Relaxed structures from a DFT study of randomly placed Al atoms on Mo sites in Mo (Im-3m); 6.0 per 100 lattice sites

They can include metastable forms, forms that only their symmetry keeps from distorting, and reference structures, such as a clean host or a free molecule. Many lattices were held, and may come from another functional. Learned potentials proposed many of the starting structures, and made any amorphous part.

A periodic cell (12 Al and 188 Mo atoms), relaxed in PBEsol with the lattice free:
200
Lattice="-3.1177 -6.2385 -12.4736 3.1218 -12.4702 6.2325 -14.0339 -1.5543 4.6762" pbc="T T T"
Mo -4.679 -7.848 -10.912
Mo -3.116 -6.24 -9.367
Mo -3.101 -9.352 -9.332
Mo -6.253 -9.345 -9.349
Mo -6.221 -6.261 -9.336
Mo -1.55 -14.016 -7.764
Mo -7.807 -10.954 -7.795
Mo -4.672 -10.905 -7.839
Mo -1.551 -10.917 -7.79
Mo -14.032 -7.84 -7.795
Mo -10.907 -7.795 -7.81
Mo -7.792 -7.816 -7.793
Mo -4.677 -7.771 -7.792
Mo -1.56 -7.795 -7.795
Mo -4.675 -4.628 -7.793
Mo -3.102 -15.584 -6.302
Mo -12.496 -6.249 -6.255
Mo 0.004 -18.693 -6.235
Mo -6.242 -15.59 -6.238
Mo -12.478 -12.511 -6.238
Mo -9.379 -12.452 -6.226
Mo -6.223 -12.451 -6.215
Mo -3.114 -12.469 -6.24
Mo -12.456 -9.352 -6.217
Mo -9.353 -9.353 -6.228
Mo -6.242 -9.35 -6.244
Mo -3.119 -9.356 -6.221
Mo -15.604 -9.327 -6.224
Mo -9.334 -6.251 -6.235
Mo -6.23 -6.237 -6.228
Mo -3.114 -6.229 -6.249
Mo -7.75 -17.158 -4.664
Al -4.674 -17.157 -4.692
Mo -1.598 -17.17 -4.683
Mo -4.678 -14.086 -4.676
Mo -14.024 -14.028 -4.687
Mo -10.917 -14.022 -4.676
Mo -7.797 -14.029 -4.727
Mo -14.021 -10.914 -4.73
Mo -10.902 -10.897 -4.681
Mo -7.792 -10.903 -4.672
Mo -4.671 -10.934 -4.693
Mo -1.564 -10.916 -4.688
Mo -14.035 -7.787 -4.67
Mo -10.91 -7.758 -4.694
Mo -7.792 -7.792 -4.693
Mo -4.679 -7.8 -4.677
Mo -1.547 -7.802 -4.685
Mo -7.829 -4.673 -4.699
Mo -4.688 -4.682 -4.683
Mo -1.554 -14.036 -4.634
Mo -1.539 -4.679 -4.641
Mo -9.356 -18.701 -3.129
Mo -6.261 -18.727 -3.104
Mo -12.471 -15.579 -3.12
Mo -9.355 -15.596 -3.122
Mo -6.257 -15.579 -3.107
Mo -3.117 -15.592 -3.132
Mo 0.027 -15.612 -3.144
Mo -12.474 -12.465 -3.122
Mo -9.354 -12.487 -3.122
Mo -6.236 -12.473 -3.118
Mo -3.13 -12.451 -3.14
Mo 0.027 -12.449 -3.112
Mo -9.361 -9.365 -3.081
Mo -12.483 -9.344 -3.112
Mo -6.231 -9.347 -3.127
Mo -3.108 -9.343 -3.106
Mo -12.497 -6.251 -3.104
Mo -15.592 -6.24 -3.11
Mo -6.235 -6.228 -3.121
Mo -3.138 -6.245 -3.14
Mo -6.231 -3.115 -3.108
Mo -3.135 -3.083 -3.131
Mo -9.346 -6.239 -3.048
Mo -10.918 -17.167 -1.566
Mo -4.675 -17.158 -1.617
Mo -14.03 -17.147 -1.561
Mo -14.031 -14.031 -1.564
Mo -10.91 -14.043 -1.565
Mo -7.774 -14.033 -1.584
Mo -4.629 -14.032 -1.559
Al -1.559 -14.035 -1.571
Mo -14.036 -10.906 -1.575
Mo -10.924 -10.942 -1.585
Mo -7.773 -10.933 -1.572
Mo -4.675 -10.909 -1.56
Mo -1.575 -10.899 -1.579
Mo -14.037 -7.784 -1.561
Mo -10.946 -7.795 -1.594
Mo -7.752 -7.793 -1.592
Mo -1.547 -7.758 -1.564
Mo -14.032 -4.674 -1.561
Mo -10.93 -4.661 -1.603
Mo -7.765 -4.654 -1.574
Mo -4.631 -4.673 -1.565
Al -1.554 -4.67 -1.557
Mo -1.563 -1.604 -1.56
Mo -7.798 -17.148 -1.518
Mo -4.662 -7.795 -1.537
Mo -12.499 -18.699 -0.016
Mo -12.471 -15.589 -0.006
Mo -9.369 -15.561 -0.022
Mo -6.221 -15.571 -0.019
Mo -3.125 -15.605 0.016
Mo 0.027 -15.57 0.013
Mo -12.48 -12.474 -0.001
Mo -6.227 -12.477 -0.003
Mo -9.358 -12.427 0.011
Mo -3.105 -12.443 0.014
Al 0.024 -12.445 0.016
Mo -12.431 -9.351 0.01
Al -9.347 -9.353 -0.006
Mo -6.268 -9.357 -0.003
Mo -0.004 -9.403 0.043
Mo -3.129 -9.346 -0.002
Mo -3.166 -6.267 -0.011
Mo 0.036 -6.287 -0.014
Mo -12.429 -6.211 -0.005
Al -9.356 -6.226 -0.001
Mo -6.282 -6.229 -0.006
Mo -9.36 -3.158 -0.001
Mo -6.245 -3.113 -0.002
Mo -3.151 -3.093 -0.001
Mo 0.065 -3.085 -0.006
Mo -7.79 -14.072 1.545
Mo -1.574 -14.042 1.541
Mo -4.675 -10.908 1.548
Mo -14.026 -7.802 1.527
Mo -1.563 -7.732 1.547
Mo -14.016 -4.664 1.522
Al -1.545 -4.681 1.546
Mo -10.867 -17.135 1.557
Al -7.79 -17.15 1.565
Mo -10.908 -14.025 1.551
Mo -4.676 -14.02 1.564
Mo 1.579 -14.039 1.575
Mo -14.026 -10.892 1.574
Mo -10.919 -10.935 1.565
Mo -7.776 -10.948 1.572
Mo -1.582 -10.898 1.565
Mo -10.943 -7.798 1.592
Mo -7.758 -7.798 1.586
Mo -4.661 -7.793 1.595
Mo -10.924 -4.663 1.599
Mo -7.761 -4.661 1.568
Mo -4.626 -4.663 1.558
Mo -7.803 -1.568 1.554
Mo -4.686 -1.521 1.555
Mo -9.356 -6.233 3.05
Mo -12.489 -15.602 3.093
Mo -9.376 -15.576 3.128
Mo -6.213 -15.564 3.122
Mo -6.23 -12.468 3.109
Mo -3.127 -12.474 3.117
Mo -12.454 -12.438 3.101
Mo 0 -12.421 3.074
Mo -9.367 -9.351 3.066
Mo -6.249 -9.366 3.098
Mo -3.071 -9.365 3.097
Mo -12.471 -9.343 3.123
Al -0.005 -9.343 3.123
Mo -12.528 -6.254 3.103
Mo 0.018 -6.295 3.127
Mo -6.26 -6.223 3.103
Mo -3.122 -6.228 3.117
Mo -12.496 -3.101 3.1
Mo -9.339 -3.091 3.106
Mo -6.239 -3.123 3.116
Mo -9.345 -12.469 3.16
Mo -10.964 -14.039 4.662
Mo -7.779 -14.032 4.655
Mo -4.664 -14.01 4.678
Mo -1.558 -14.034 4.665
Mo -10.922 -10.868 4.655
Mo -7.784 -10.892 4.661
Mo -4.676 -10.874 4.668
Mo -1.562 -10.929 4.736
Mo 1.573 -10.946 4.696
Mo -7.754 -7.794 4.686
Al -4.682 -7.794 4.667
Mo -1.625 -7.783 4.693
Mo -10.893 -7.746 4.68
Al -10.925 -4.686 4.666
Mo -7.842 -4.672 4.676
Mo -9.357 -15.539 6.229
Al -9.365 -12.463 6.234
Mo -6.282 -12.487 6.222
Mo -3.144 -12.491 6.22
Mo 0.028 -12.487 6.205
Mo -12.4 -12.446 6.242
Mo -9.36 -9.395 6.211
Mo -6.26 -9.363 6.245
Mo -12.457 -9.323 6.214
Mo -12.534 -6.24 6.251
Mo -10.925 -14.047 7.811
Mo -7.779 -14.03 7.801
Mo -10.963 -10.895 7.809
Mo -7.776 -10.884 7.805
Mo -9.358 -12.469 9.318

A periodic cell (12 Al and 188 Mo atoms), relaxed in PBEsol with the lattice free:
200
Lattice="0.0069 -6.2314 -12.4746 -12.4739 -6.2333 3.1265 -6.2343 12.469 -6.2371" pbc="T T T"
Mo -7.826 4.672 -17.147
Mo -15.528 -0.002 -15.567
Mo -6.243 0.009 -15.59
Mo -3.11 0.003 -15.591
Mo -12.47 3.053 -15.576
Mo -9.327 3.095 -15.59
Mo -6.214 3.116 -15.596
Mo -6.229 6.236 -15.607
Mo -17.144 1.561 -14.052
Mo -10.908 4.678 -14.075
Mo -17.169 -1.557 -14.028
Mo -14.046 -1.582 -14.005
Mo -10.889 -1.578 -14.012
Mo -4.662 -1.61 -14.046
Mo -7.785 -1.541 -14.036
Mo -4.671 1.537 -14.036
Mo -14.042 1.573 -14.005
Mo -10.891 1.569 -14.002
Mo -7.784 1.561 -14.038
Mo -7.786 4.682 -14.028
Mo -4.667 4.667 -14.031
Mo -12.468 -6.23 -12.451
Mo -3.123 -6.232 -12.463
Mo -15.576 -3.118 -12.476
Mo -12.453 -3.121 -12.467
Mo -9.355 -3.112 -12.471
Mo -3.098 -3.096 -12.466
Mo -15.593 -0.007 -12.463
Mo -12.469 0.004 -12.505
Mo -9.344 -0.004 -12.472
Mo -6.226 -0.008 -12.467
Mo -3.106 0.002 -12.474
Mo -15.584 3.117 -12.469
Mo -12.468 3.129 -12.469
Mo -9.351 3.119 -12.463
Mo -6.239 3.114 -12.475
Mo -9.349 6.235 -12.47
Mo -6.246 6.216 -12.5
Mo -6.252 -3.131 -12.45
Mo -10.9 -7.843 -10.95
Mo -14.023 -7.782 -10.909
Mo -7.768 -7.809 -10.886
Al -4.673 -7.821 -10.913
Mo -14.025 -4.673 -10.913
Mo -10.911 -4.692 -10.908
Mo -7.806 -4.665 -10.889
Mo -4.642 -4.684 -10.93
Mo -1.543 -4.683 -10.915
Mo -14.029 -1.554 -10.901
Mo -10.909 -1.563 -10.905
Mo -7.787 -1.558 -10.919
Mo -4.666 -1.553 -10.907
Mo -1.553 -1.568 -10.921
Mo -17.157 1.558 -10.884
Mo -14.025 1.563 -10.908
Mo -10.905 1.562 -10.899
Mo -7.788 1.558 -10.924
Mo -4.673 1.572 -10.913
Mo -14.027 4.688 -10.915
Mo -10.911 4.676 -10.931
Mo -7.801 4.674 -10.909
Mo -4.678 4.726 -10.873
Mo -7.736 7.782 -10.937
Mo -9.354 -6.233 -9.361
Mo -6.253 -6.231 -9.37
Mo -15.59 -3.115 -9.356
Mo -9.345 -3.118 -9.357
Mo -15.573 -0.009 -9.367
Mo -12.47 0.003 -9.357
Mo -3.125 -0.007 -9.361
Mo -15.566 3.145 -9.372
Mo -12.459 3.122 -9.355
Mo -6.251 3.098 -9.367
Mo -6.274 6.245 -9.357
Mo -9.365 6.288 -9.353
Mo -12.471 -9.343 -9.332
Mo -9.334 -9.32 -9.33
Mo -12.464 -6.241 -9.347
Mo -3.097 -6.219 -9.332
Mo -12.463 -3.12 -9.349
Mo -6.228 -3.109 -9.339
Mo -3.112 -3.118 -9.346
Mo -9.354 0.011 -9.336
Mo -6.235 -0.003 -9.345
Mo -9.35 3.143 -9.346
Mo -12.483 6.246 -9.301
Mo -6.287 9.42 -9.337
Mo -10.914 -7.785 -7.801
Mo -7.796 -7.793 -7.788
Mo -14.029 -4.685 -7.79
Mo -10.906 -4.667 -7.79
Mo -7.789 -4.684 -7.781
Mo -4.673 -4.677 -7.805
Mo -1.564 -4.675 -7.805
Mo -14.022 -1.558 -7.785
Mo -7.784 -1.563 -7.799
Mo -1.553 -1.554 -7.811
Mo -10.913 -1.547 -7.785
Mo -4.67 -1.55 -7.793
Al -17.158 1.576 -7.783
Mo -14.069 1.564 -7.782
Mo -10.932 1.56 -7.789
Mo -7.802 1.565 -7.805
Mo -4.667 1.598 -7.776
Mo -17.143 4.631 -7.798
Mo -14.046 4.669 -7.817
Mo -10.882 4.662 -7.814
Mo -7.747 4.686 -7.788
Al -4.678 4.684 -7.795
Mo -10.908 7.798 -7.804
Mo -7.774 7.784 -7.777
Mo -15.556 6.225 -6.252
Mo -9.342 9.335 -6.289
Mo -6.239 12.441 -6.256
Mo -12.471 -9.349 -6.233
Mo -12.466 -6.223 -6.204
Mo -9.342 -6.238 -6.231
Mo -6.222 -6.221 -6.226
Mo -15.567 -3.135 -6.244
Mo -12.463 -3.101 -6.234
Mo -9.354 -3.118 -6.237
Mo -6.238 -3.107 -6.23
Mo -3.129 -3.112 -6.207
Mo -15.543 0.006 -6.229
Mo -12.459 0.022 -6.24
Mo -9.343 0.009 -6.189
Mo -6.222 0 -6.227
Mo -3.119 0.006 -6.245
Mo -15.587 3.138 -6.209
Mo -9.359 3.126 -6.226
Mo -6.251 3.101 -6.221
Mo -3.097 3.104 -6.218
Mo -12.478 3.165 -6.239
Al -12.476 6.246 -6.223
Mo -9.407 6.239 -6.239
Mo -6.274 6.253 -6.214
Mo -6.236 9.347 -6.234
Mo -10.909 -7.784 -4.671
Mo -14.019 -4.67 -4.666
Mo -10.91 -4.678 -4.668
Mo -7.793 -4.673 -4.667
Mo -4.682 -4.687 -4.702
Mo -14.077 -1.551 -4.664
Mo -10.948 -1.569 -4.662
Mo -7.771 -1.564 -4.697
Mo -4.692 -1.538 -4.688
Mo -1.561 -1.547 -4.727
Mo -17.139 1.533 -4.711
Mo -14.022 1.561 -4.666
Mo -10.925 1.576 -4.693
Mo -7.774 1.584 -4.701
Mo -1.579 1.573 -4.691
Mo -14.058 4.641 -4.674
Mo -17.136 4.686 -4.653
Mo -10.875 4.657 -4.672
Mo -7.787 4.685 -4.674
Mo -4.65 4.672 -4.717
Mo -14.1 7.808 -4.673
Mo -7.791 7.787 -4.676
Mo -4.679 7.796 -4.687
Mo -10.894 7.862 -4.664
Mo -4.674 1.556 -4.623
Mo -12.478 -9.333 -3.134
Mo -12.479 -6.232 -3.061
Mo -9.365 -6.217 -3.119
Mo -12.476 -3.137 -3.127
Mo -9.314 -3.099 -3.135
Mo -6.18 -3.114 -3.119
Al -3.108 -3.106 -3.119
Mo -3.081 -0.051 -3.128
Mo -15.573 0.028 -3.091
Mo -12.452 0.033 -3.137
Al -9.335 0.016 -3.127
Mo -6.287 -0.01 -3.099
Mo -15.598 3.119 -3.117
Mo -9.36 3.074 -3.118
Mo -6.242 3.146 -3.13
Mo -3.111 3.125 -3.133
Mo -12.477 3.168 -3.114
Al -12.475 6.241 -3.12
Mo -9.396 6.208 -3.115
Mo -7.808 -4.666 -1.576
Mo -14.037 1.546 -1.555
Mo -7.757 1.606 -1.572
Al -4.667 1.554 -1.575
Mo -10.897 -4.623 -1.535
Mo -13.976 -1.556 -1.549
Al -10.91 -1.569 -1.542
Mo -7.837 -1.593 -1.534
Mo -4.676 -1.515 -1.531
Mo -1.552 -1.544 -1.52
Mo -10.931 1.545 -1.539
Mo -1.595 1.579 -1.54
Al -12.477 -6.232 -0.001
Mo -12.505 -3.153 -0.005
Mo -6.247 -3.153 -0.018
Mo -9.321 -3.116 0.018
Mo -9.291 0.016 -0.015
Al -6.26 -0.007 0.002
Al -10.892 -4.678 1.58

A periodic cell (12 Al and 188 Mo atoms), relaxed in PBEsol with the lattice free:
200
Lattice="0.0026 12.4694 6.2346 -0.0005 6.2355 -12.4707 -15.5929 -0.0024 -0.0017" pbc="T T T"
Mo -14.016 7.776 -10.933
Mo -10.905 7.79 -10.912
Mo -7.794 7.792 -10.919
Mo -4.683 7.84 -10.911
Mo -1.571 7.758 -10.936
Mo -9.363 6.218 -9.352
Mo -3.114 6.227 -9.356
Mo -9.38 9.341 -9.352
Mo -3.093 9.316 -9.356
Al -0.006 9.339 -9.367
Mo -12.473 6.232 -9.35
Mo -6.239 6.231 -9.311
Mo -15.587 6.273 -9.349
Mo -12.517 9.346 -9.347
Mo -6.257 9.338 -9.335
Mo -15.57 12.454 -9.348
Mo -9.357 12.458 -9.341
Mo -6.255 12.486 -9.328
Mo -14.054 4.691 -7.812
Mo -10.904 4.704 -7.805
Mo -7.809 4.662 -7.815
Mo -4.661 4.656 -7.803
Mo -1.558 4.696 -7.785
Mo -14.014 7.767 -7.789
Mo -10.914 7.803 -7.799
Mo -7.813 7.807 -7.805
Mo -4.665 7.81 -7.803
Mo -1.579 7.806 -7.768
Mo -14.022 10.898 -7.794
Mo -10.912 10.907 -7.794
Mo -7.778 10.915 -7.797
Mo -4.634 10.918 -7.83
Al -1.579 10.915 -7.787
Mo -14.037 14.016 -7.835
Mo -10.9 14 -7.816
Mo -7.795 14.024 -7.797
Mo -4.69 14.029 -7.805
Mo -1.581 14.01 -7.789
Mo -12.522 12.513 -6.255
Mo -15.524 15.57 -6.252
Mo -3.129 15.614 -6.25
Mo -15.548 3.112 -6.228
Al -12.478 3.125 -6.235
Mo -9.407 3.112 -6.229
Mo -3.103 3.118 -6.237
Mo -6.25 3.156 -6.237
Mo -12.464 6.205 -6.221
Mo -9.32 6.236 -6.23
Al -6.225 6.236 -6.223
Mo -3.158 6.234 -6.248
Mo -0.017 6.241 -6.228
Mo -6.24 9.313 -6.236
Mo -3.135 9.34 -6.223
Mo -15.563 9.368 -6.249
Mo -12.459 9.356 -6.237
Mo -9.36 9.356 -6.244
Al -15.573 12.464 -6.236
Mo -9.379 12.47 -6.197
Mo -6.24 12.45 -6.236
Mo -3.133 12.475 -6.228
Al -12.48 15.585 -6.233
Mo -9.408 15.59 -6.236
Mo -6.254 15.577 -6.238
Mo -12.477 18.677 -6.235
Mo -6.234 18.685 -6.224
Mo -3.117 18.7 -6.233
Mo -14.056 4.703 -4.666
Mo -10.897 4.696 -4.655
Mo -7.812 4.655 -4.667
Mo -1.552 4.683 -4.679
Mo -14.034 7.795 -4.683
Mo -10.924 7.791 -4.683
Mo -7.818 7.802 -4.663
Mo -1.552 7.794 -4.674
Mo -14.014 10.895 -4.656
Mo -10.925 10.885 -4.694
Mo -7.768 10.9 -4.707
Mo -4.683 10.919 -4.698
Mo -1.585 10.919 -4.693
Mo -10.915 14.02 -4.682
Mo -7.75 14.04 -4.695
Mo -4.629 14.033 -4.673
Al -1.557 14.044 -4.669
Mo -7.792 17.147 -4.675
Mo -1.563 17.103 -4.67
Mo -14.051 17.165 -4.666
Mo -10.899 17.162 -4.668
Mo -4.68 17.166 -4.681
Mo -4.659 4.661 -4.615
Mo -4.662 7.815 -4.623
Mo -14.066 14.035 -4.643
Mo -12.469 3.114 -3.158
Mo -6.274 6.232 -3.184
Mo -3.077 6.236 -3.155
Mo -9.357 3.123 -3.111
Mo -6.257 3.096 -3.134
Mo -3.095 3.096 -3.137
Mo 0.001 3.123 -3.092
Mo -15.587 6.236 -3.116
Mo -12.474 6.237 -3.07
Mo -9.363 6.247 -3.11
Mo -15.589 9.348 -3.127
Mo -12.479 9.356 -3.127
Mo -9.367 9.382 -3.123
Mo -6.251 9.374 -3.135
Mo -3.096 9.374 -3.135
Mo -15.553 12.452 -3.135
Mo -12.418 12.47 -3.126
Al -9.342 12.463 -3.122
Mo -6.273 12.478 -3.12
Mo -3.144 12.465 -3.096
Mo -9.361 15.538 -3.117
Mo -15.584 15.621 -3.098
Mo -12.468 15.59 -3.119
Mo -6.242 15.589 -3.119
Mo -3.138 15.607 -3.1
Mo -14.037 1.555 -1.556
Mo -7.804 1.556 -1.561
Mo -4.674 1.593 -1.562
Mo -1.552 1.553 -1.56
Mo -14.066 4.659 -1.577
Mo -10.881 4.657 -1.571
Mo -7.746 4.673 -1.562
Al -4.68 4.68 -1.566
Mo -1.604 4.672 -1.559
Mo -14.062 7.819 -1.584
Mo -10.873 7.802 -1.58
Mo -7.741 7.788 -1.55
Al -4.684 7.791 -1.563
Mo -1.604 7.795 -1.555
Mo -14.038 10.923 -1.56
Mo -4.67 10.875 -1.573
Mo -1.551 10.914 -1.559
Mo -14.049 14.016 -1.565
Mo -10.907 14.027 -1.552
Mo -4.672 14.013 -1.56
Mo -1.561 14.039 -1.603
Mo -10.92 1.554 -1.549
Mo -10.939 10.893 -1.544
Mo -7.774 10.889 -1.543
Mo -7.765 14.042 -1.545
Mo -9.359 0.008 0.002
Mo -0.009 -0.001 0
Mo -15.585 3.114 0.046
Mo -12.474 3.144 -0.009
Mo -9.36 3.118 0
Mo -6.272 3.074 0.005
Mo -3.08 3.08 -0.004
Mo -15.541 6.225 0.006
Al -12.473 6.236 -0.008
Mo -9.408 6.229 0
Mo -6.304 6.248 0.006
Mo -3.05 6.248 0.004
Mo -12.471 9.329 0.008
Mo -9.352 9.343 -0.004
Mo 0.003 9.348 -0.008
Mo -6.256 9.376 0.015
Mo -3.094 9.379 0.012
Mo -12.477 12.498 -0.009
Mo -9.355 12.46 -0.046
Mo -6.229 12.488 0.001
Mo -3.113 12.479 0.005
Mo 0.002 12.457 -0.013
Mo -4.674 7.74 1.512
Mo -14.033 10.903 1.549
Mo -10.909 10.916 1.549
Mo -4.673 14.019 1.547
Mo -1.564 14.03 1.54
Mo -14.05 4.672 1.552
Mo -10.883 4.665 1.572
Mo -7.746 4.678 1.56
Al -4.678 4.676 1.557
Mo -1.629 4.693 1.572
Mo -14.056 7.8 1.565
Mo -10.898 7.815 1.569
Mo -7.793 7.789 1.556
Mo -1.557 7.788 1.559
Mo -7.796 10.909 1.56
Mo -4.675 10.898 1.552
Mo -1.553 10.907 1.561
Mo -14.052 14.012 1.581
Mo -10.895 14.018 1.588
Mo -7.782 14.02 1.553
Mo -12.464 6.228 3.07
Mo -3.114 6.27 3.126
Mo -6.231 9.348 3.12
Mo -3.113 9.347 3.11
Mo -0.003 9.347 3.104
Mo -9.354 9.351 3.112
Mo -15.586 12.466 3.116
Mo -12.472 12.463 3.113
Mo -9.358 12.474 3.103
Mo -6.24 12.465 3.113
Mo -3.112 12.46 3.122
Mo -12.474 9.348 3.155
Mo -14.051 10.929 4.648
Mo -10.891 10.918 4.65
Mo -7.778 10.905 4.681
Mo -4.669 10.915 4.673
Mo -1.564 10.902 4.678
